Relaxed point defects in KNdTe2 (R-3m)

Each is one defect in a periodic cell, named by the atoms that it adds and removes. Nearby atoms may have rearranged, and its site needn't be the most stable one. Unless it was free, the lattice is the bulk crystal's, which may come from another functional.

K in place of one Te atom (K13Nd12Te23, charge +3), relaxed in r2SCAN+rVV10:
48
Lattice="-9.1663 2.6461 -8.1116 -2.2916 -9.2613 -8.1116 -11.4579 1.323 8.1116" pbc="T T T"
K -11.431 -6.604 -16.188
Nd -11.429 -3.478 -12.538
K -11.687 -6.46 -10.657
Te -6.967 -6.687 -10.359
Te -13.62 -2.747 -10.418
Te -9.309 -2.691 -10.389
K -18.308 -5.263 -8.115
K -4.597 -5.31 -8.106
K -11.438 -1.301 -8.076
K -6.924 -1.311 -8.1
K -8.973 -5.176 -7.92
K -13.969 -5.136 -7.888
Te -14.035 -0.166 -5.982
Te -9.152 -7.949 -5.83
Te -11.463 -3.939 -5.822
Te -6.776 -3.904 -5.755
Te -4.46 -7.991 -5.688
Te -20.717 -4.023 -5.653
Te -16.143 -3.958 -5.71
Te -9.155 0.134 -5.668
Nd -11.876 1.071 -4.43
Nd -6.493 1.12 -4.321
Nd -11.43 -6.594 -4.069
Nd -6.86 -6.598 -4.079
Nd -9.149 -2.639 -4.058
Nd -15.95 -6.611 -3.977
Nd -13.813 -2.713 -3.986
Nd -16.128 1.317 -4
Nd -18.377 -2.657 -3.925
Nd -4.546 -2.622 -3.935
Te -11.419 -1.213 -2.352
Te -13.604 2.645 -2.358
Te -9.156 -5.295 -2.318
Te -6.88 -1.222 -2.271
Te -13.705 -5.292 -2.226
Te -16.056 -1.314 -2.226
Te -2.251 -1.303 -2.213
Te -18.31 2.684 -2.234
K -13.645 0.097 -0.169
K -6.987 -4.055 -0.089
K -11.405 -3.959 -0.012
K -4.556 0.007 0.036
K -9.149 -0.229 0.174
Te -13.714 -2.327 2.124
Te -15.81 1.222 2.174
Te -11.43 1.35 2.278
Te -9.201 -2.717 2.384
Nd -11.405 -1.232 4.12

K in place of one Te atom (K13Nd12Te23, charge +2, atomic moments summing to 0.3 μB), relaxed in r2SCAN+rVV10:
48
Lattice="-9.1663 2.6461 -8.1116 -2.2916 -9.2613 -8.1116 -11.4579 1.323 8.1116" pbc="T T T"
Nd -11.466 -3.755 -12.54
Te -7.006 -6.665 -10.388
Te -13.64 -2.802 -10.415
Te -9.331 -2.755 -10.396
K -11.458 -5.728 -9.315
K -22.869 -5.297 -8.135
K -18.331 -5.304 -8.146
K -11.485 -1.305 -8.127
K -14.216 -5.174 -7.892
K -8.731 -5.148 -7.874
Te -11.476 -4.031 -5.959
Te -4.575 -7.965 -5.9
Te -9.172 -7.941 -5.887
Te -13.787 -0.041 -5.878
Te -9.155 -0.034 -5.893
Te -20.622 -4 -5.832
Te -16.171 -3.928 -5.712
Te -6.727 -3.915 -5.733
Nd -11.522 1.234 -4.256
Nd -6.801 1.226 -4.225
Nd -11.45 -6.627 -4.089
Nd -6.843 -6.637 -4.091
Nd -13.765 -2.672 -4.059
Nd -9.162 -2.672 -4.104
Nd -16.05 1.312 -4.067
Nd -16.04 -6.609 -4.007
Nd -18.396 -2.643 -3.966
Nd -4.54 -2.617 -3.962
Te -11.429 -1.291 -2.36
Te -13.638 2.627 -2.352
Te -13.722 -5.294 -2.305
Te -9.142 -5.311 -2.342
Te -16.034 -1.32 -2.292
Te -6.918 -1.298 -2.302
Te -2.251 -1.311 -2.256
Te -18.305 2.638 -2.302
K -16.039 -3.979 -0.056
K -11.416 -3.96 -0.056
K -13.729 0.056 -0.097
K -6.888 -3.999 -0.039
K -18.331 -0.023 -0.039
K -4.601 -0.032 -0.025
K -9.189 -0.208 0.059
Te -13.744 -2.483 2.182
Te -9.18 -2.696 2.338
Te -15.994 1.278 2.274
Te -11.474 1.325 2.256
Nd -11.423 -1.293 4.079

K in place of one Nd atom (K13Nd11Te24, charge -2), relaxed in r2SCAN+rVV10:
48
Lattice="-9.1663 2.6461 -8.1116 -2.2916 -9.2613 -8.1116 -11.4579 1.323 8.1116" pbc="T T T"
Nd -11.456 -3.968 -12.172
Te -11.461 -6.619 -10.39
Te -6.903 -6.61 -10.408
Te -9.175 -2.678 -10.411
Te -13.711 -2.648 -10.4
K -18.355 -5.285 -8.158
K -13.723 -5.303 -8.07
K -9.196 -5.313 -8.065
K -4.657 -5.273 -8.092
K -6.894 -1.399 -8.093
K -15.952 -1.276 -8.081
K -11.433 -1.251 -8.137
Te -9.001 -8.022 -5.909
Te -11.444 -3.788 -5.91
Te -4.55 -7.945 -5.821
Te -20.618 -3.969 -5.841
Te -16.049 -3.965 -5.85
Te -6.878 -3.973 -5.809
Te -13.738 0.003 -5.793
Te -9.153 0.029 -5.818
Nd -15.989 -6.605 -4.075
K -11.457 -6.616 -4.059
Nd -13.718 -2.695 -4.06
Nd -18.333 -2.648 -4.061
Nd -4.58 -2.647 -4.057
Nd -11.456 1.323 -4.058
Nd -6.87 1.32 -4.057
Nd -16.066 1.37 -4.06
Nd -6.923 -6.631 -4.042
Nd -9.203 -2.684 -4.041
Te -16.048 -1.33 -2.329
Te -11.459 -1.31 -2.265
Te -6.855 -1.298 -2.288
Te -2.28 -1.322 -2.307
Te -13.738 2.638 -2.266
Te -13.912 -5.209 -2.209
Te -8.989 -5.194 -2.194
Te -18.341 2.461 -2.209
K -13.714 -7.921 -0.053
K -11.46 -3.995 -0.047
K -13.836 -0.051 -0.036
K -9.161 0.024 0.041
K -4.505 -0.021 -0.026
Te -11.63 1.222 2.186
Te -13.766 -2.674 2.283
Te -9.163 -2.66 2.258
Te -16.075 1.321 2.283
Nd -11.419 -1.288 4.035

Nd in place of one Te atom (K12Nd13Te23, charge +1), relaxed in r2SCAN+rVV10:
48
Lattice="-9.1663 2.6461 -8.1116 -2.2916 -9.2613 -8.1116 -11.4579 1.323 8.1116" pbc="T T T"
Nd -11.324 -3.313 -12.516
Nd -12.28 -5.722 -11.179
Te -13.686 -2.798 -10.45
Te -6.874 -6.663 -10.307
Te -9.137 -2.568 -10.327
K -18.323 -5.323 -8.077
K -9.111 -5.26 -8.072
K -16.128 -1.486 -8.136
K -11.443 -1.378 -8.105
K -13.912 -5.207 -7.815
Te -9.172 -7.983 -5.864
Te -13.949 -0.194 -5.945
Te -4.473 -7.988 -5.836
Te -11.442 -4.002 -5.825
Te -6.819 -3.958 -5.837
Te -9.048 -0.049 -5.791
Te -16.174 -4.019 -5.714
Te -20.826 -4.111 -5.448
Nd -11.604 0.987 -4.382
Nd -6.91 -6.6 -4.167
Nd -11.454 -6.673 -4.06
Nd -16.006 1.298 -4.065
Nd -13.777 -2.734 -4.028
Nd -9.153 -2.72 -4.037
Nd -4.543 -2.662 -4.013
Nd -6.695 1.08 -3.991
Nd -15.994 -6.663 -3.939
Nd -18.349 -2.625 -3.909
Te -13.391 2.706 -2.411
Te -9.145 -5.378 -2.3
Te -11.474 -1.421 -2.328
Te -16 -1.309 -2.254
Te -18.226 2.646 -2.261
Te -13.7 -5.346 -2.23
Te -6.873 -1.466 -2.185
Te -2.266 -1.366 -2.208
K -13.674 0.22 -0.18
K -11.425 -3.99 0.022
K -15.984 -3.945 0.005
K -4.578 -0.065 0.032
K -18.267 -0.008 0.003
K -9.229 -0.026 -0.044
K -20.55 3.9 0.019
Te -13.716 -2.17 2.072
Te -9.165 -2.688 2.318
Te -15.984 1.287 2.322
Te -11.45 1.357 2.309
Nd -11.394 -1.298 4.108

Nd in place of one Te atom (K12Nd13Te23, charge +3), relaxed in r2SCAN+rVV10:
48
Lattice="-9.1663 2.6461 -8.1116 -2.2916 -9.2613 -8.1116 -11.4579 1.323 8.1116" pbc="T T T"
Nd -10.981 -3.067 -12.133
Nd -12.483 -5.994 -11.923
Te -13.613 -2.917 -10.553
Te -6.824 -6.667 -10.221
Te -8.899 -2.42 -10.087
K -16.159 -1.551 -8.205
K -18.245 -5.32 -8.118
K -9.117 2.56 -8.059
K -9.102 -5.218 -8.035
K -11.429 -1.29 -8.03
K -13.861 -5.142 -7.911
Te -4.739 -7.843 -6.206
Te -14.086 -0.278 -6.028
Te -9.219 -7.97 -5.917
Te -11.447 -3.901 -5.799
Te -6.855 -3.851 -5.829
Te -16.179 -4.042 -5.696
Te -9.203 0.285 -5.363
Te -20.907 -4.071 -5.303
Nd -6.926 -6.58 -4.275
Nd -11.418 -6.592 -4.083
Nd -11.974 0.508 -4.091
Nd -16.085 1.317 -4.132
Nd -13.848 -2.836 -3.983
Nd -9.157 -2.704 -3.98
Nd -4.535 -2.676 -4.045
Nd -6.506 1.115 -3.965
Nd -15.952 -6.658 -3.905
Nd -18.288 -2.656 -3.815
Te -13.416 2.713 -2.489
Te -9.124 -5.374 -2.331
Te -15.96 -1.211 -2.254
Te -18.209 2.713 -2.259
Te -13.697 -5.384 -2.191
Te -6.846 -1.43 -2.221
Te -2.253 -1.421 -2.245
Te -11.503 -1.66 -2.07
K -13.668 0.241 -0.115
K -15.938 -3.776 -0.008
K -4.646 -0.18 -0.006
K -9.211 -0.214 0.067
K -11.435 -4.265 0.162
K -18.205 0.196 0.162
Te -13.663 -2.241 2.077
Te -15.894 1.318 2.316
Te -11.424 1.407 2.268
Te -9.217 -2.784 2.371
Nd -11.322 -1.136 4.078

Nd in place of one Te atom (K12Nd13Te23, charge +5), loosely relaxed in r2SCAN+rVV10:
48
Lattice="-9.1663 2.6461 -8.1116 -2.2916 -9.2613 -8.1116 -11.4579 1.323 8.1116" pbc="T T T"
Te -9.521 -5.486 -13.249
Nd -11.455 -3.314 -12.211
Nd -11.907 -6.999 -11.666
Te -6.834 -6.702 -10.286
Te -13.776 -2.67 -10.318
Te -9.21 -2.564 -10.252
K -18.213 -5.307 -8.125
K -11.512 -1.337 -8.091
K -9.033 -5.223 -7.967
K -13.941 -5.16 -7.892
Te -14.297 -0.299 -6.124
Te -9.115 -7.973 -5.799
Te -11.475 -3.912 -5.816
Te -6.769 -3.92 -5.772
Te -16.174 -3.957 -5.662
Te -9.113 0.168 -5.707
Te -4.378 -7.991 -5.601
Nd -12.149 0.949 -4.796
Nd -6.251 1.011 -4.21
Nd -11.44 -6.604 -4.114
Nd -6.916 -6.568 -4.051
Nd -9.143 -2.711 -4.094
Nd -13.82 -2.731 -3.999
Nd -16.162 1.312 -3.974
Nd -15.878 -6.612 -3.92
Nd -4.551 -2.616 -3.904
Nd -18.325 -2.635 -3.778
Te -11.28 -0.926 -2.519
Te -13.394 2.569 -2.493
Te -9.225 -5.309 -2.334
Te -6.952 -1.235 -2.258
Te -13.639 -5.252 -2.21
Te -15.978 -1.301 -2.181
Te -18.264 2.73 -2.197
Te -2.269 -1.292 -2.138
K -13.542 0.069 -0.173
K -7.209 -4.1 -0.115
K -13.65 -7.856 0.02
K -15.977 -3.967 0.049
K -11.429 -3.852 0.003
K -18.254 0.036 0.039
K -4.633 -0.024 0.015
K -9.135 -0.207 0.247
Te -13.698 -2.335 2.225
Te -15.676 1.199 2.171
Te -11.428 1.339 2.296
Te -9.248 -2.753 2.46
Nd -11.396 -1.183 4.204

Nd in place of one Te atom (K12Nd13Te23, charge -1), loosely relaxed in r2SCAN+rVV10:
48
Lattice="-9.1663 2.6461 -8.1116 -2.2916 -9.2613 -8.1116 -11.4579 1.323 8.1116" pbc="T T T"
Nd -11.343 -3.248 -12.491
Nd -11.823 -5.684 -11.256
Te -13.663 -2.79 -10.392
Te -6.889 -6.664 -10.325
Te -9.122 -2.581 -10.29
K -18.374 -5.323 -8.078
K -16.086 -1.463 -8.12
K -11.441 -1.359 -8.09
K -9.132 2.578 -8.089
K -9.099 -5.267 -8.044
K -13.915 -5.288 -7.911
Te -9.16 -7.959 -5.854
Te -13.872 -0.138 -5.908
Te -16.136 -4.028 -5.751
Te -11.464 -4.004 -5.834
Te -6.82 -3.973 -5.82
Te -9.111 -0.035 -5.783
Te -4.466 -7.981 -5.743
Te -20.79 -4.067 -5.519
Nd -11.593 1.057 -4.182
Nd -11.474 -6.685 -4.059
Nd -6.879 -6.625 -4.111
Nd -16.06 1.298 -4.082
Nd -15.989 -6.671 -3.971
Nd -13.79 -2.713 -4.022
Nd -9.167 -2.73 -4.049
Nd -4.487 -2.703 -4.03
Nd -18.373 -2.626 -3.965
Nd -6.732 1.075 -4.013
Te -13.665 2.69 -2.36
Te -9.157 -5.365 -2.282
Te -11.458 -1.438 -2.279
Te -16.03 -1.318 -2.258
Te -18.296 2.633 -2.26
Te -13.723 -5.343 -2.229
Te -6.861 -1.472 -2.206
Te -2.275 -1.362 -2.222
K -13.69 0.223 -0.182
K -9.184 0.049 -0.09
K -16.013 -3.974 0.014
K -11.429 -4.031 0.035
K -4.557 -0.054 0.043
K -18.286 -0.005 0.018
Te -13.712 -2.191 1.959
Te -9.167 -2.698 2.276
Te -15.992 1.275 2.31
Te -11.44 1.337 2.3
Nd -11.452 -1.374 4.058

Nd in place of one Te atom (K12Nd13Te23, charge -3), loosely relaxed in r2SCAN+rVV10:
48
Lattice="-9.1663 2.6461 -8.1116 -2.2916 -9.2613 -8.1116 -11.4579 1.323 8.1116" pbc="T T T"
Nd -11.481 -4.119 -12.268
Te -6.913 -6.63 -10.382
Te -13.741 -2.678 -10.378
Te -9.197 -2.665 -10.381
Nd -11.499 -6.623 -10.313
K -18.304 -5.31 -8.146
K -11.486 -1.36 -8.139
K -13.884 -5.222 -7.988
K -9.04 -5.213 -8.013
Te -4.659 -7.878 -6.011
Te -20.552 -3.932 -5.977
Te -9.153 -0.093 -6.002
Te -9.166 -7.926 -5.824
Te -11.449 -3.973 -5.822
Te -16.064 -3.946 -5.783
Te -6.839 -3.948 -5.809
Te -13.709 0.021 -5.847
Nd -7.008 1.376 -4.157
Nd -6.802 -6.639 -4.057
Nd -9.149 -2.573 -4.055
Nd -15.959 1.337 -4.052
Nd -11.266 1.439 -4.143
Nd -16.112 -6.609 -4.046
Nd -11.469 -6.624 -4.04
Nd -18.42 -2.693 -4.038
Nd -13.695 -2.583 -4.049
Nd -4.571 -2.64 -4.041
Te -13.756 -5.285 -2.301
Te -9.149 -5.286 -2.317
Te -16.033 -1.317 -2.305
Te -11.434 -1.282 -2.278
Te -6.894 -1.303 -2.268
Te -2.296 -1.326 -2.271
Te -18.329 2.634 -2.302
Te -13.701 2.647 -2.279
K -13.746 -7.936 -0.014
K -6.87 -3.966 -0.015
K -16.043 -3.929 -0.041
K -11.455 -3.94 -0.032
K -18.303 -0.016 -0.039
K -13.724 0.012 0
K -4.63 -0.008 -0.028
K -9.171 -0.146 0.115
Te -13.769 -2.671 2.265
Te -9.158 -2.677 2.326
Te -16.066 1.316 2.264
Te -11.454 1.327 2.311
Nd -11.49 -1.387 4.06

Nd in place of one Te atom (K12Nd13Te23, charge +2, atomic moments summing to 0.8 μB), loosely relaxed in r2SCAN+rVV10:
48
Lattice="-9.1663 2.6461 -8.1116 -2.2916 -9.2613 -8.1116 -11.4579 1.323 8.1116" pbc="T T T"
Te -13.534 -5.418 -13.747
Nd -11.198 -3.528 -12.553
Nd -12.677 -5.886 -10.709
Te -13.619 -2.816 -10.443
Te -9.19 -2.591 -10.368
Te -6.871 -6.64 -10.314
K -18.295 -5.336 -8.118
K -9.102 -5.265 -8.081
K -11.427 -1.345 -8.119
K -14 -5.082 -7.707
Te -13.998 -0.214 -6.003
Te -9.114 -7.969 -5.866
Te -20.578 -4.041 -5.766
Te -11.434 -3.959 -5.825
Te -6.799 -3.967 -5.841
Te -9.065 -0.024 -5.806
Te -16.17 -3.962 -5.685
Nd -11.667 0.871 -4.451
Nd -11.422 -6.632 -4.091
Nd -6.874 -6.593 -4.135
Nd -9.105 -2.69 -4.057
Nd -16.036 1.29 -4.08
Nd -16.021 -6.644 -3.968
Nd -13.795 -2.752 -3.975
Nd -4.54 -2.657 -4.025
Nd -6.751 1.245 -4.035
Nd -18.345 -2.615 -3.925
Te -13.506 2.63 -2.397
Te -9.131 -5.356 -2.328
Te -11.422 -1.353 -2.305
Te -18.261 2.647 -2.29
Te -13.701 -5.357 -2.243
Te -6.848 -1.356 -2.247
Te -2.264 -1.354 -2.244
Te -16.005 -1.298 -2.235
K -6.977 -4.07 -0.097
K -13.714 0.145 -0.085
K -15.994 -4.007 0.023
K -11.394 -3.984 -0.029
K -9.134 -0.074 0.022
K -18.302 -0.001 0.012
K -4.521 -0.038 0.022
K -20.559 3.901 0.013
Te -13.733 -2.322 2.108
Te -9.171 -2.672 2.318
Te -16.007 1.295 2.334
Te -11.444 1.369 2.255
Nd -11.385 -1.222 4.062

Nd in place of one Te atom (K12Nd13Te23, charge -2, atomic moments summing to 0.5 μB), relaxed in r2SCAN+rVV10:
48
Lattice="-9.1663 2.6461 -8.1116 -2.2916 -9.2613 -8.1116 -11.4579 1.323 8.1116" pbc="T T T"
Nd -11.464 -4.081 -12.272
Te -6.935 -6.631 -10.367
Te -13.746 -2.67 -10.406
Te -9.218 -2.689 -10.39
Nd -11.401 -6.828 -10.133
K -18.287 -5.302 -8.143
K -11.502 -1.364 -8.146
K -13.891 -5.207 -7.999
K -9.015 -5.176 -7.992
Te -4.639 -7.869 -5.982
Te -20.557 -3.908 -5.986
Te -9.163 -0.098 -6.026
Te -9.182 -7.929 -5.855
Te -13.748 -0.012 -5.868
Te -11.459 -3.98 -5.83
Te -16.061 -3.943 -5.777
Te -6.823 -3.929 -5.801
Nd -11.302 1.416 -4.198
Nd -6.993 1.385 -4.22
Nd -6.843 -6.618 -4.071
Nd -13.701 -2.592 -4.052
Nd -9.16 -2.579 -4.071
Nd -15.961 1.329 -4.056
Nd -16.129 -6.605 -4.043
Nd -11.465 -6.613 -4.043
Nd -18.403 -2.709 -4.027
Nd -4.573 -2.609 -4.047
Te -13.755 -5.277 -2.299
Te -9.156 -5.274 -2.314
Te -16.027 -1.317 -2.3
Te -2.297 -1.318 -2.265
Te -11.415 -1.242 -2.29
Te -6.923 -1.249 -2.279
Te -18.32 2.635 -2.301
Te -13.692 2.66 -2.308
K -13.742 -7.932 -0.024
K -6.888 -3.967 -0.028
K -16.048 -3.924 -0.043
K -11.454 -3.914 -0.036
K -18.298 -0.021 -0.045
K -13.718 0.032 -0.014
K -4.621 -0.012 -0.022
K -9.189 -0.245 0.201
Te -16.035 1.312 2.244
Te -13.755 -2.644 2.269
Te -11.46 1.329 2.311
Te -9.158 -2.705 2.362
Nd -11.48 -1.36 4.069

Nd in place of one K atom (K11Nd13Te24, charge +2), loosely relaxed in r2SCAN+rVV10:
48
Lattice="-9.1663 2.6461 -8.1116 -2.2916 -9.2613 -8.1116 -11.4579 1.323 8.1116" pbc="T T T"
Nd -11.45 -3.957 -12.215
Te -11.458 -6.617 -10.481
Te -13.75 -2.694 -10.454
Te -6.928 -6.6 -10.431
Te -9.179 -2.701 -10.43
K -18.212 -5.289 -8.117
K -13.729 -5.328 -8.113
K -9.196 -5.308 -8.107
K -4.624 -5.229 -8.115
K -11.523 -1.428 -8.108
K -6.837 -1.391 -8.113
Te -4.498 -7.993 -6.038
Te -20.71 -4.019 -6.041
Te -9.171 0.1 -6.037
Te -9.214 -7.962 -5.774
Te -16.003 -3.989 -5.772
Te -11.502 -4.001 -5.774
Te -6.847 -3.952 -5.821
Te -13.793 -0.026 -5.791
Nd -6.898 -6.605 -4.096
Nd -9.171 -2.67 -4.097
Nd -18.327 -2.642 -4.086
Nd -11.46 1.321 -4.104
Nd -6.86 1.321 -4.104
Nd -16.057 -6.614 -4.011
Nd -11.457 -6.615 -4.009
Nd -4.591 -2.653 -4.029
Nd -13.746 -2.625 -4.018
Nd -16.021 1.312 -4.018
Te -9.125 -5.267 -2.322
Te -16.07 -1.343 -2.294
Te -11.415 -1.295 -2.341
Te -6.914 -1.306 -2.342
Te -13.704 2.669 -2.341
Te -13.746 -5.395 -2.078
Te -2.206 -1.275 -2.073
Te -18.419 2.697 -2.078
K -6.875 -3.97 -0.002
K -11.395 -3.866 -0.006
K -13.722 0.015 -0.009
K -9.187 0.034 -0.002
K -4.705 -0.005 0.002
Nd 0 -0.001 -0.001
Te -13.74 -2.596 2.315
Te -9.166 -2.601 2.339
Te -15.989 1.305 2.316
Te -11.459 1.32 2.367
Nd -11.466 -1.34 4.1

Te in place of one Nd atom (K23Nd22Te47, charge +1), relaxed in r2SCAN+rVV10:
92
Lattice="-13.7494 2.6461 -8.1116 0 -2.6461 -16.2233 -11.4579 -11.9074 0" pbc="T T T"
Te -22.916 -10.584 -22.052
Te -16.034 -6.615 -22.055
Te -13.748 -2.642 -22.059
Nd -18.336 -13.22 -20.282
Nd -20.623 -9.26 -20.279
Nd -16.049 -9.258 -20.286
Nd -18.332 -5.291 -20.279
Nd -13.748 -5.282 -20.278
Nd -11.467 -1.32 -20.276
Te -20.623 -11.908 -18.505
Te -16.033 -11.92 -18.497
Te -18.326 -7.94 -18.513
Te -13.753 -7.938 -18.516
Te -16.04 -3.969 -18.504
Te -11.448 -3.969 -18.504
Te -6.865 -3.962 -18.492
Te -13.751 -0.001 -18.496
K -11.456 -14.538 -16.208
K -22.905 -10.579 -16.236
K -18.33 -10.576 -16.226
K -13.741 -10.575 -16.22
K -9.164 -10.577 -16.217
K -20.615 -6.613 -16.232
K -16.037 -6.622 -16.225
K -11.46 -6.623 -16.226
K -6.878 -6.621 -16.217
K -13.751 -2.66 -16.238
K -4.56 -2.658 -16.226
K -9.187 -2.63 -16.218
Te -6.884 -1.328 -13.952
Te -13.755 -13.227 -13.941
Te -20.622 -9.259 -13.937
Te -16.04 -9.262 -13.933
Te -11.451 -9.261 -13.93
Te -6.878 -9.258 -13.933
Te -18.328 -5.276 -13.945
Te -13.747 -5.289 -13.932
Te -9.171 -5.279 -13.946
Te -4.58 -5.285 -13.94
Te -15.935 -1.258 -13.857
Te -11.567 -1.266 -13.862
Nd -16.036 -11.911 -12.17
Nd -11.455 -11.914 -12.165
Nd -22.9 -7.908 -12.168
Nd -18.327 -7.942 -12.174
Nd -13.742 -7.946 -12.168
Nd -9.156 -7.94 -12.159
Nd -16.056 -3.998 -12.164
Nd -11.433 -4.009 -12.161
Nd -6.868 -3.977 -12.162
Nd -2.28 -3.969 -12.168
Te -13.747 0.002 -12.165
Nd -9.129 -0.006 -12.173
Te -13.747 -2.523 -10.469
Te -11.561 1.262 -10.47
Te -18.351 -10.577 -10.387
Te -13.756 -10.589 -10.394
Te -9.169 -10.58 -10.39
Te -20.625 -6.633 -10.389
Te -16.034 -6.605 -10.386
Te -11.464 -6.61 -10.377
Te -6.866 -6.612 -10.391
Te -18.337 -2.65 -10.393
Te -9.167 -2.644 -10.398
Te -4.581 -2.644 -10.396
K -20.652 -9.277 -8.109
K -16.049 -9.264 -8.11
K -11.465 -9.291 -8.107
K -18.337 -5.294 -8.105
K -13.742 -5.262 -8.115
K -9.155 -5.294 -8.113
K -4.555 -5.275 -8.113
K -16.049 -1.327 -8.1
K -11.447 -1.324 -8.093
K -6.874 -1.325 -8.11
K -2.304 -1.321 -8.123
Te -11.457 -12.031 -5.754
Te -9.173 -7.95 -5.838
Te -18.341 -7.939 -5.832
Te -13.743 -7.945 -5.845
Te -11.449 -3.967 -5.828
Te -6.856 -3.977 -5.831
Te -9.166 0.003 -5.822
Te -4.582 -0.005 -5.821
Nd -13.771 -10.545 -4.06
Nd -11.464 -6.608 -4.054
Nd -9.17 -2.641 -4.052
Nd -6.878 -6.613 -4.048
Nd -4.619 -2.641 -4.043
Te -2.182 -1.379 -2.356
Te -11.458 -9.262 -2.29
Te -9.166 -5.292 -2.29
